Relaxed surfaces of Ga4Al2O9 (C2/m)

Miller indices refer to the conventional cell with roughly a = 36.4 Å, b = 3.0 Å, c = 5.8 Å, beta = 104.0°. A slab's termination, or an adsorbate's site, needn't be the most stable one. Unless it was free, the lattice is the bulk crystal's, which may come from another functional.

A (100) slab (4 Al, 8 Ga and 18 O atoms), relaxed in r2SCAN with the first 11 atoms held:
30
Lattice="2.9825 0 0 0 5.7524 0 0 0 29.7509" pbc="T T F"
O 1.491 4.314 12.732
O 1.491 1.8 12.845
Al 0 2.963 12.901
Ga 1.491 0.172 13.688
O 0 3.093 14.746
O 0 0.127 14.754
Ga 1.491 3.046 15.81
Al 0 0.261 16.603
O 1.491 1.42 16.657
O 1.491 4.662 16.756
O 0 0.074 18.541
O 0 0.346 7.013
O 0 2.759 6.991
Al 1.491 1.557 7.257
Ga 0 4.424 7.838
O 1.491 4.408 8.938
O 1.491 1.581 9.056
Ga 0 1.542 10.105
Al 1.491 4.507 10.804
O 0 5.659 10.902
O 0 3.17 10.998
O 0 3.238 18.652
Ga 1.491 4.447 18.769
Ga 0 1.642 19.518
O 1.491 1.606 20.565
O 1.491 4.538 20.73
Ga 0 4.521 21.82
Ga 1.491 1.636 22.463
O 0 0.384 22.739
O 0 2.894 22.714

A (100) slab (4 Al, 8 Ga and 18 O atoms), relaxed in r2SCAN:
30
Lattice="2.9825 0 0 0 5.7524 0 0 0 29.7979" pbc="T T F"
O 0 3.177 7.028
O 0 5.589 7.01
Al 1.491 4.387 7.275
Ga 0 1.503 7.853
O 1.491 1.49 8.952
O 1.491 4.407 9.075
Ga 0 4.369 10.125
Al 1.491 1.585 10.818
O 0 2.734 10.925
O 0 0.257 10.998
O 1.491 1.407 12.789
O 1.491 4.557 12.899
Ga 0 0.035 12.999
Ga 1.491 2.966 13.799
O 0 0.144 14.935
O 0 2.927 14.863
Ga 1.491 0.105 15.999
Ga 0 3.036 16.799
O 1.491 4.267 16.899
O 1.491 1.664 17.009
O 0 2.814 18.8
O 0 0.337 18.873
Al 1.491 1.486 18.98
Ga 0 4.454 19.673
O 1.491 4.416 20.722
O 1.491 1.58 20.846
Ga 0 1.568 21.945
Al 1.491 4.436 22.523
O 0 3.234 22.788
O 0 5.646 22.77
